Relaxed surfaces of Cs2Ca2S3O12 (P213)

Miller indices refer to the conventional cell with roughly a = 10.7 Å. A slab's termination, or an adsorbate's site, needn't be the most stable one. Unless it was free, the lattice is the bulk crystal's, which may come from another functional.

A (211) slab (40 Ca, 40 Cs, 240 O and 60 S atoms), relaxed in r2SCAN with the first 127 atoms held:
380
Lattice="15.1938 0 0 0 18.6085 0 0 0 40.782" pbc="T T F"
O 9.144 3.573 16.881
Ca 12.868 5.253 16.862
Cs 7.597 6.626 17.007
O 13.366 17.767 16.962
O 14.507 9.328 17.139
Cs 0 1.853 17.349
O 8.403 13.955 17.36
O 5.009 4.156 17.504
O 9.848 12.034 17.477
O 2.69 9.025 17.582
O 13.223 7.379 17.728
O 3.226 1.442 17.77
O 10.764 5.103 17.839
O 12.174 9.562 17.772
O 1.898 11.306 17.838
O 4.294 6.44 17.895
S 13.425 8.819 18.009
O 5.683 15.765 18
S 9.846 3.979 18.124
O 13.983 12.427 18.235
S 9.146 13.07 18.275
S 13.164 17.551 18.413
S 4.633 5.146 18.536
S 2.603 10.182 18.491
O 8.705 17.08 18.465
Cs 6.856 1.853 18.633
O 3.426 15.17 18.586
O 12.082 16.562 18.603
O 10.59 2.822 18.653
O 13.795 4.426 18.825
Cs 1.037 6.626 18.804
O 9.353 8.967 18.788
O 2.043 18.237 18.812
O 3.961 10.629 18.877
O 5.197 13.582 18.93
Ca 1.273 16.027 18.94
O 12.778 0.237 19.028
S 3.084 0.665 19.022
O 10.159 13.847 19.024
S 4.853 15.022 18.965
O 14.415 17.08 19.034
O 8.833 4.426 19.106
Ca 6.124 11.456 19.055
O 8.228 12.427 19.239
O 4.378 0.022 19.334
O 3.47 4.675 19.308
O 7.017 9.328 19.333
O 0.329 13.955 19.325
O 5.789 5.361 19.436
O 13.811 8.967 19.434
S 14.359 13.07 19.512
O 1.878 9.776 19.72
S 8.311 8.819 19.835
O 9.517 0.237 19.885
S 8.792 17.551 19.859
O 13.204 13.847 20.015
O 2.664 1.55 20.123
O 0.373 3.573 20.207
S 14.139 3.979 20.194
O 8.169 7.379 20.15
O 5.065 15.531 20.336
Ca 11.395 1.543 20.398
Cs 11.395 6.846 20.398
Cs 11.395 11.136 20.398
Ca 11.395 15.254 20.398
O 7.434 17.767 20.409
O 14.699 12.034 20.518
O 13.309 2.822 20.573
O 9.497 16.562 20.701
Cs 4.539 8.056 20.826
Ca 7.597 5.253 20.89
O 8.731 9.562 21.036
Cs 2.761 12.829 20.997
Ca 2.526 3.621 21.133
O 13.927 5.103 21.131
Ca 0 9.824 21.121
Ca 5.271 17.659 21.248
O 5.769 11.564 21.348
O 1.547 15.979 21.267
Cs 0 0.423 21.394
O 6.91 3.125 21.525
O 0.806 7.753 21.746
Cs 7.597 14.259 21.735
O 2.251 5.831 21.863
O 12.606 16.562 21.89
O 10.287 2.822 21.968
O 5.626 1.177 22.114
O 4.578 3.359 22.158
O 9.495 5.103 22.224
O 10.823 13.847 22.156
O 3.167 17.509 22.225
O 11.891 0.237 22.281
S 5.828 2.616 22.395
O 13.28 9.562 22.386
S 2.249 16.385 22.51
O 6.386 6.224 22.621
S 1.549 6.867 22.661
S 5.567 11.349 22.799
S 10.2 3.979 22.877
O 1.108 10.878 22.851
S 12.23 17.551 22.922
O 11.023 8.967 22.972
O 4.485 10.359 22.989
Cs 14.453 14.259 23.019
O 2.993 15.228 23.039
Cs 8.634 0.423 23.19
O 1.756 2.764 23.174
O 9.64 12.034 23.198
O 6.198 16.832 23.211
O 11.558 4.426 23.263
O 12.794 7.379 23.316
Ca 8.87 9.824 23.326
Ca 13.721 5.253 23.441
O 2.562 7.645 23.41
S 12.45 8.819 23.351
O 6.818 10.878 23.421
O 5.181 12.643 23.414
S 10.681 13.07 23.408
O 1.236 16.832 23.492
O 0.631 6.224 23.625
O 14.614 3.125 23.719
O 7.926 7.753 23.711
O 11.975 12.427 23.72
O 11.066 17.08 23.695
O 6.214 2.764 23.82
O 13.385 17.767 23.823
S 6.762 6.867 23.898
Cs 6.039 12.721 8.475
O 4.649 17.377 8.466
O 2.087 4.499 8.645
Cs 1.821 18.305 8.616
Cs 15.191 13.916 8.684
O 2.927 13.344 8.922
O 14.528 10.865 8.971
O 5.34 9.553 9.177
O 2.558 2.264 9.514
O 8.586 11.358 9.621
O 12.256 10.207 9.651
S 2.546 3.717 9.756
O 5.338 15.441 9.793
S 4.906 16.831 9.795
O 13.975 17.089 9.925
S 13.489 10.921 10.014
O 3.963 4.118 10.146
O 3.237 8.691 10.061
O 9.502 2.614 10.243
O 5.246 7.334 10.188
S 4.72 8.75 10.205
Ca 1.101 9.601 10.329
O 13.157 12.349 10.327
S 2.876 12.839 10.291
O 7.172 3.32 10.381
Ca 5.797 5.159 10.37
O 14.093 5.259 10.44
O 0.141 7.404 10.41
O 1.818 11.785 10.391
O 5.936 17.679 10.504
O 3.632 17.002 10.606
O 4.183 12.268 10.681
O 1.751 3.975 11.004
S 8.891 11.213 11.026
S 8.306 2.666 11.087
S 14.398 6.522 11.127
O 14.054 10.276 11.244
O 2.495 13.913 11.247
O 13.214 15.205 11.245
S 14.122 16.395 11.204
O 9.584 9.922 11.337
Cs 11.496 0.522 11.377
Cs 11.229 4.85 11.426
O 13.128 7.264 11.391
O 0.319 15.904 11.377
O 7.916 1.298 11.511
O 9.783 12.326 11.496
Ca 11.724 9.056 11.594
O 5.028 9.274 11.577
Ca 11.609 13.623 11.593
Cs 4.44 1.493 11.724
O 7.647 11.257 11.861
Ca 7.4 17.727 12.137
Cs 2.816 6.57 12.243
Ca 2.512 15.985 12.242
O 8.606 3.486 12.299
O 13.766 17.304 12.326
Ca 0.087 3.794 12.407
O 15.004 6.142 12.445
Ca 5.334 11.397 12.396
O 5.901 5.379 12.633
O 1.516 9.647 12.621
Cs 0.107 12.832 12.711
O 0.805 1.601 12.944
Cs 7.551 8.201 12.877
O 6.898 15.583 12.862
O 9.559 17.295 12.997
O 10.503 15.065 13.147
O 2.167 18.207 13.118
O 10.77 7.475 13.193
O 13.17 3.201 13.271
O 5.657 13.557 13.341
O 3.187 11.249 13.395
O 4.523 15.699 13.4
O 12.258 10.097 13.512
O 12.203 12.533 13.457
S 5.796 14.998 13.639
S 2.297 10.141 13.775
S 1.495 0.686 13.861
S 10.217 16.309 13.889
O 6.301 18.594 13.966
S 5.608 5.141 14.066
O 10.984 2.761 14.174
O 4.492 4.183 14.184
O 1.184 4.451 14.317
O 3.072 9.02 14.334
S 12.236 11.324 14.31
Cs 8.543 12.883 14.301
S 12.437 2.594 14.406
Cs 14.462 8.17 14.379
O 1.714 15.19 14.429
O 11.477 16.888 14.413
O 12.732 1.145 14.473
Ca 8.841 3.614 14.522
O 9.605 5.822 14.487
S 10.656 6.868 14.537
O 6.116 10.61 14.505
O 2.528 1.423 14.645
Ca 13.707 17.64 14.576
O 5.233 6.44 14.682
O 0.532 0.097 14.832
O 6.805 4.628 14.755
O 1.341 10.643 14.8
O 7.925 1.511 14.939
O 11.946 6.27 14.945
O 14.571 15.522 14.997
O 13.454 11.403 15.137
O 6.117 15.125 15.101
O 9.343 16.005 15.054
S 6.748 0.663 15.198
O 11.044 11.326 15.178
O 1.942 6.398 15.549
O 10.247 7.894 15.526
S 0.69 15.042 15.482
S 1.238 5.095 15.632
O 5.637 1.472 15.743
O 12.82 3.223 15.691
O 7.95 9.79 15.834
O 0.567 13.607 15.834
Ca 3.77 2.854 15.935
S 6.518 10.185 15.856
Cs 3.804 13.011 15.874
Cs 3.754 17.334 15.892
Ca 3.824 7.726 15.995
O 15.066 5.348 16.156
O 7.119 18.253 16.218
O 5.716 9.028 16.301
Cs 12.071 14.249 16.332
Cs 10.36 0.398 16.499
Ca 0.052 11.461 16.493
O 1.952 4.208 16.585
Ca 7.574 16.008 16.641
Ca 10.108 9.849 16.687
O 1.104 15.808 16.678
O 6.335 11.32 16.793
O 9.484 3.579 24.12
S 0.719 2.627 24.226
S 1.214 11.374 24.224
O 1.877 12.702 24.233
O 5.616 7.641 24.422
O 10.263 13.942 24.526
O 7.974 15.941 24.546
O 0.575 1.189 24.565
S 6.563 16.39 24.562
Cs 3.818 0.715 24.701
Cs 3.809 4.928 24.747
Ca 3.821 9.047 24.727
O 12.654 9.33 24.731
Ca 3.818 13.979 24.692
O 15.05 11.54 24.815
Cs 12.088 1.695 24.916
O 7.117 5.835 24.912
O 5.715 15.272 25.012
O 1.977 10.438 25.078
Cs 10.295 6.607 25.215
Ca 0.001 17.697 25.293
O 1.13 3.377 25.43
Ca 7.611 3.64 25.519
Ca 10.063 16.007 25.476
O 6.423 17.537 25.497
Ca 12.9 11.442 25.612
O 9.131 9.932 25.71
Cs 7.594 12.859 25.688
Cs 0.177 8.075 25.847
O 13.289 5.663 25.872
O 14.49 15.562 26.082
O 8.408 1.548 26.154
O 9.862 18.234 26.211
O 4.996 10.404 26.254
O 2.846 15.343 26.314
O 3.25 7.703 26.503
O 12.098 15.754 26.475
O 4.225 12.689 26.582
O 13.202 13.594 26.622
O 1.976 17.587 26.618
O 5.721 3.281 26.747
O 10.853 11.32 26.726
S 13.333 15.054 26.846
S 9.916 10.203 26.925
S 9.192 0.667 27.026
O 12.944 3.525 26.96
O 13.971 0.018 27.148
S 13.331 4.945 27.153
S 4.541 11.4 27.231
S 2.715 16.476 27.238
O 3.469 2.703 27.35
O 8.906 4.651 27.294
O 10.647 8.977 27.311
Cs 1.046 12.897 27.313
Cs 6.834 8.031 27.524
O 8.969 15.202 27.471
O 2.104 5.872 27.565
O 10.261 1.445 27.714
O 13.824 10.517 27.735
O 4.045 16.937 27.703
Ca 6.237 17.77 27.717
S 4.892 2.637 27.785
Ca 1.363 3.619 27.759
O 14.648 5.028 27.786
S 3.07 6.969 27.776
O 5.252 1.196 27.899
O 8.347 0.026 28.049
O 8.982 10.563 28.03
O 3.347 10.935 27.959
O 12.297 5.501 28.103
O 4.375 6.407 28.177
O 5.642 11.653 28.199
O 0.224 1.575 28.324
O 13.793 8.137 28.307
O 13.565 15.284 28.303
O 1.977 15.997 28.447
S 14.311 0.616 28.461
Ca 11.509 3.014 28.641
S 8.946 5.16 28.691
O 9.563 6.525 28.676
Ca 11.574 7.613 28.783
O 2.536 7.901 28.799
S 13.894 9.532 28.843
S 8.278 15.058 28.778
O 7.01 15.847 28.753
O 13.104 1.292 29.02
O 7.889 13.618 28.956
O 5.067 3.289 29.084
Cs 11.273 17.351 29.068
O 7.593 5.259 29.247
Ca 7.479 11.465 29.388
O 14.71 18.124 29.399
O 9.804 4.261 29.505
Cs 12.092 12.68 29.471
O 15.172 9.693 29.563
Cs 4.356 14.25 29.635
O 12.713 9.674 29.74
Ca 0.125 15.852 29.653
Ca 2.402 10.034 29.791
Cs 2.708 0.689 29.92
O 9.146 15.462 29.876
O 1.797 3.62 29.955
Ca 5.315 5.417 30.022
O 14.954 13.543 30.032
O 1.874 12.337 30.239
Cs 0.413 6.469 30.458
O 5.693 7.607 30.523
O 6.723 9.766 30.453
O 4.336 9.606 30.747
O 3.36 5.107 31.038
S 0.934 13.272 30.953
O 1.603 14.618 31.046
S 5.632 8.961 31.134
S 2.436 3.95 31.296
O 3.184 2.788 31.764
O 1.379 4.377 32.205
O 0.517 12.745 32.22
O 5.821 8.949 32.555
